Relaxed structures: P42/mnm IrO2(110) on F-43m BeS(110)

5 cells of IrO2(110) on 6 of BeS(110), with [1-11] along [1-10]; the film is strained by +3.3% and −2.6% in the plane and −0.4% along its normal. The learned potential PET-MAD placed the film on the substrate, for up to three pairs of terminations. DFT then relaxed up to 6 Å on each side of the interface, with the rest of the substrate held and the rest of the film rigid, and the same atoms of each slab alone.

The interface (66 Be, 40 Ir, 80 O and 66 S atoms), relaxed in r2SCAN+rVV10:
252
Lattice="6.8798 0 0 0 14.5942 0 0 0 44.8" pbc="T T F"
S 1.717 3.59 7.044
S 5.157 3.59 7.044
S 1.717 8.455 7.044
S 5.157 8.455 7.044
S 1.717 13.319 7.044
S 5.157 13.319 7.044
Be 3.438 4.526 7.535
Be 6.877 4.526 7.535
Be 3.438 9.39 7.535
Be 6.877 9.39 7.535
Be 3.438 14.255 7.535
Be 6.877 14.255 7.535
Be 1.722 2.434 8.794
Be 5.162 2.434 8.794
Be 1.722 7.299 8.794
Be 5.162 7.299 8.794
Be 1.722 12.164 8.794
Be 5.162 12.164 8.794
S 0.002 1.22 8.852
S 3.441 1.22 8.852
S 0.002 6.085 8.852
S 3.441 6.085 8.852
S 0.002 10.949 8.852
S 3.441 10.949 8.852
S 1.72 3.641 10.55
S 5.16 3.641 10.55
S 1.72 8.506 10.55
S 5.16 8.506 10.55
S 1.72 13.371 10.55
S 5.16 13.371 10.55
Be 0.001 4.861 10.58
Be 3.441 4.861 10.58
Be 0.001 9.726 10.58
Be 3.441 9.726 10.58
Be 0.001 14.591 10.58
Be 3.441 14.591 10.58
S 0 1.216 12.273
S 3.44 1.216 12.273
Be 1.72 2.432 12.273
Be 5.16 2.432 12.273
S 0 6.081 12.273
S 3.44 6.081 12.273
Be 1.72 7.297 12.273
Be 5.16 7.297 12.273
S 0 10.946 12.273
S 3.44 10.946 12.273
Be 1.72 12.162 12.273
Be 5.16 12.162 12.273
Be 0 0 13.993
Be 3.44 0 13.993
S 1.72 3.649 13.993
S 5.16 3.649 13.993
Be 0 4.865 13.993
Be 3.44 4.865 13.993
S 1.72 8.513 13.993
S 5.16 8.513 13.993
Be 0 9.729 13.993
Be 3.44 9.729 13.993
S 1.72 13.378 13.993
S 5.16 13.378 13.993
S 0 1.216 15.713
S 3.44 1.216 15.713
Be 1.72 2.432 15.713
Be 5.16 2.432 15.713
S 0 6.081 15.713
S 3.44 6.081 15.713
Be 1.72 7.297 15.713
Be 5.16 7.297 15.713
S 0 10.946 15.713
S 3.44 10.946 15.713
Be 1.72 12.162 15.713
Be 5.16 12.162 15.713
Be 0 0 17.433
Be 3.44 0 17.433
S 1.72 3.649 17.433
S 5.16 3.649 17.433
Be 0 4.865 17.433
Be 3.44 4.865 17.433
S 1.72 8.513 17.433
S 5.16 8.513 17.433
Be 0 9.729 17.433
Be 3.44 9.729 17.433
S 1.72 13.378 17.433
S 5.16 13.378 17.433
S 0 1.216 19.153
S 3.44 1.216 19.153
Be 1.72 2.432 19.153
Be 5.16 2.432 19.153
S 0 6.081 19.153
S 3.44 6.081 19.153
Be 1.72 7.297 19.153
Be 5.16 7.297 19.153
S 0 10.946 19.153
S 3.44 10.946 19.153
Be 1.72 12.162 19.153
Be 5.16 12.162 19.153
Be 3.439 4.835 20.802
S 5.161 8.547 20.789
S 1.72 13.381 20.82
S 1.704 3.649 20.895
S 5.151 3.647 20.884
Be 6.852 4.886 20.899
S 1.718 8.534 20.855
Be 3.454 9.745 20.851
Be 0.001 9.756 20.919
Be 3.451 14.58 20.916
Be 6.875 14.586 20.861
S 5.183 13.36 20.976
Be 1.729 2.298 22.438
S 3.432 6.101 22.406
Be 1.717 7.276 22.538
Be 5.158 7.345 22.465
Be 1.7 12.1 22.522
S 6.828 1.33 22.645
Be 5.07 2.47 22.614
S 6.82 6.119 22.575
S 3.482 10.974 22.582
S 3.438 1.23 22.699
S 0.064 10.833 22.727
Be 5.276 12.078 22.777
Be 3.512 9.395 23.827
Be 0.042 14.359 23.94
Be 3.199 4.964 24.021
S 1.72 13.409 24.006
S 5.163 8.399 24.167
S 4.881 3.837 24.289
S 1.987 8.23 24.332
Be 0.139 9.245 24.479
Be 3.379 14.476 24.489
Be 6.591 5.402 24.607
S 5.273 13.418 24.582
S 1.5 4.305 24.772
O 4.691 3.199 25.811
O 3.034 0.323 25.914
O 5.957 6.062 25.858
O 0.16 9.236 26.022
O 1.781 11.852 26.054
O 5.462 0.808 27.032
O 3.475 5.617 26.975
Ir 5.781 13.411 27.048
O 0.674 14.354 27.01
Ir 3.767 1.727 27.119
O 2.076 2.653 27.138
Ir 1.72 4.623 27.089
O 1.316 6.638 27.102
Ir 3.033 7.592 27.12
Ir 6.5 7.604 27.143
O 4.788 8.529 27.131
O 6.166 11.452 27.115
Ir 0.326 1.725 27.187
O 6.857 3.698 27.192
Ir 5.195 4.683 27.152
O 2.669 9.574 27.184
Ir 4.429 10.495 27.208
Ir 0.99 10.551 27.221
O 4.052 12.461 27.169
Ir 2.36 13.397 27.155
O 3.066 0.322 28.321
O 4.454 3.216 28.312
O 5.834 6.14 28.326
O 0.265 9.051 28.367
O 1.702 11.989 28.381
O 0.372 1.738 29.108
O 1.742 4.685 29.092
O 3.134 7.559 29.067
O 4.49 10.501 29.116
O 5.885 13.427 29.054
Ir 3.104 0.312 30.282
Ir 6.541 0.289 30.278
O 4.849 1.241 30.261
O 2.739 2.282 30.293
Ir 1.045 3.227 30.284
Ir 4.48 3.217 30.274
O 6.223 4.159 30.271
O 4.109 5.188 30.281
Ir 2.414 6.126 30.276
Ir 5.851 6.132 30.284
O 0.719 7.074 30.282
O 5.482 8.102 30.304
Ir 0.341 9.044 30.297
Ir 3.786 9.045 30.286
O 2.088 9.991 30.275
O 6.862 11.03 30.299
Ir 1.727 11.978 30.304
Ir 5.17 11.985 30.277
O 3.473 12.928 30.276
O 1.361 13.953 30.298
O 0.35 1.756 31.478
O 1.726 4.675 31.478
O 3.102 7.594 31.478
O 4.478 10.513 31.478
O 5.854 13.432 31.478
O 3.102 0.298 32.241
O 4.478 3.217 32.241
O 5.854 6.136 32.241
O 0.35 9.055 32.241
O 1.726 11.974 32.241
Ir 0.35 1.76 33.445
Ir 3.788 1.758 33.443
O 2.094 2.694 33.447
Ir 1.726 4.678 33.445
Ir 5.164 4.677 33.443
O 3.47 5.612 33.447
Ir 3.102 7.597 33.445
Ir 6.54 7.596 33.443
O 4.846 8.531 33.447
Ir 1.037 10.514 33.443
Ir 4.478 10.516 33.445
O 6.222 11.45 33.447
Ir 2.413 13.433 33.443
Ir 5.854 13.435 33.445
O 0.718 14.369 33.447
O 5.484 0.824 33.45
O 6.86 3.743 33.45
O 1.356 6.661 33.45
O 2.732 9.58 33.45
O 4.108 12.499 33.45
O 3.094 0.303 34.624
O 4.47 3.222 34.624
O 5.846 6.14 34.624
O 0.342 9.059 34.624
O 1.718 11.978 34.624
O 0.352 1.762 35.387
O 1.728 4.68 35.387
O 3.104 7.599 35.387
O 4.48 10.518 35.387
O 5.856 13.437 35.387
Ir 3.096 0.302 36.541
Ir 4.472 3.221 36.541
Ir 5.848 6.14 36.541
Ir 0.344 9.059 36.541
Ir 1.72 11.978 36.541
Ir 6.537 0.306 36.626
O 4.833 1.245 36.648
Ir 1.034 3.225 36.626
O 6.209 4.164 36.648
Ir 2.409 6.143 36.626
O 0.706 7.083 36.648
Ir 3.785 9.062 36.626
O 2.082 10.002 36.648
Ir 5.161 11.981 36.626
O 3.457 12.92 36.648
O 2.734 2.279 36.673
O 4.111 5.198 36.673
O 5.486 8.117 36.673
O 6.862 11.035 36.673
O 1.359 13.954 36.673
O 0.325 1.774 37.758
O 1.701 4.693 37.758
O 3.077 7.612 37.758
O 4.453 10.531 37.758
O 5.829 13.45 37.758

The strained slab of P42/mnm IrO2(110) alone (40 Ir and 80 O atoms), relaxed in r2SCAN+rVV10:
120
Lattice="6.8798 0 0 0 14.5942 0 0 0 25.6" pbc="T T F"
O 3.104 0.316 6.9
O 4.48 3.235 6.9
O 5.856 6.154 6.899
O 0.352 9.073 6.899
O 1.728 11.991 6.899
O 5.493 0.834 8.035
O 2.095 2.716 8.036
O 6.869 3.752 8.035
O 3.471 5.635 8.036
O 1.365 6.671 8.035
O 4.847 8.554 8.036
O 2.741 9.59 8.035
O 6.223 11.473 8.036
O 4.117 12.509 8.035
O 0.719 14.391 8.036
Ir 0.355 1.775 8.131
Ir 3.794 1.774 8.051
Ir 1.73 4.694 8.131
Ir 5.17 4.694 8.051
Ir 3.106 7.612 8.131
Ir 6.546 7.612 8.05
Ir 1.042 10.531 8.051
Ir 4.482 10.531 8.131
Ir 2.418 13.45 8.05
Ir 5.858 13.45 8.131
O 3.107 0.314 9.263
O 4.483 3.233 9.263
O 5.859 6.152 9.263
O 0.355 9.071 9.263
O 1.731 11.99 9.263
O 0.355 1.774 10.042
O 1.731 4.693 10.042
O 3.107 7.612 10.042
O 4.483 10.531 10.042
O 5.859 13.45 10.042
Ir 3.109 0.314 11.212
Ir 6.549 0.314 11.228
O 4.852 1.257 11.215
O 2.741 2.289 11.215
Ir 1.045 3.232 11.228
Ir 4.485 3.233 11.212
O 6.228 4.176 11.215
O 4.118 5.208 11.215
Ir 2.421 6.151 11.228
Ir 5.861 6.152 11.212
O 0.724 7.095 11.215
O 5.494 8.127 11.214
Ir 0.357 9.071 11.212
Ir 3.797 9.07 11.228
O 2.1 10.014 11.215
O 6.869 11.046 11.215
Ir 1.733 11.989 11.212
Ir 5.173 11.989 11.228
O 3.476 12.933 11.215
O 1.366 13.964 11.215
O 0.359 1.772 12.418
O 1.735 4.691 12.418
O 3.111 7.61 12.418
O 4.487 10.528 12.418
O 5.863 13.447 12.418
O 3.111 0.314 13.181
O 4.487 3.232 13.181
O 5.863 6.151 13.181
O 0.359 9.07 13.181
O 1.735 11.989 13.181
O 5.493 0.839 14.39
Ir 0.359 1.775 14.385
Ir 3.797 1.774 14.383
O 2.103 2.709 14.388
O 6.869 3.758 14.39
Ir 1.735 4.694 14.385
Ir 5.173 4.692 14.383
O 3.479 5.628 14.388
O 1.365 6.677 14.39
Ir 3.111 7.613 14.385
Ir 6.549 7.611 14.383
O 4.855 8.547 14.388
O 2.741 9.596 14.39
Ir 1.045 10.53 14.383
Ir 4.487 10.532 14.385
O 6.231 11.466 14.388
O 4.117 12.515 14.39
Ir 2.421 13.449 14.383
Ir 5.863 13.451 14.385
O 0.727 14.384 14.388
O 3.103 0.318 15.564
O 4.479 3.237 15.564
O 5.855 6.156 15.564
O 0.351 9.075 15.564
O 1.727 11.994 15.564
O 0.361 1.777 16.327
O 1.737 4.696 16.327
O 3.113 7.615 16.327
O 4.489 10.534 16.327
O 5.865 13.452 16.327
Ir 3.105 0.318 17.481
Ir 4.481 3.237 17.481
Ir 5.857 6.156 17.481
Ir 0.353 9.075 17.481
Ir 1.729 11.993 17.481
Ir 6.546 0.321 17.566
O 4.842 1.261 17.588
O 2.743 2.294 17.613
Ir 1.042 3.24 17.566
O 6.218 4.179 17.588
O 4.119 5.213 17.613
Ir 2.418 6.159 17.566
O 0.714 7.098 17.588
O 5.495 8.132 17.613
Ir 3.794 9.078 17.566
O 2.09 10.017 17.588
O 6.871 11.051 17.613
Ir 5.17 11.996 17.566
O 3.466 12.936 17.588
O 1.367 13.97 17.613
O 0.334 1.79 18.698
O 1.71 4.709 18.698
O 3.086 7.628 18.698
O 4.462 10.546 18.698
O 5.838 13.465 18.698
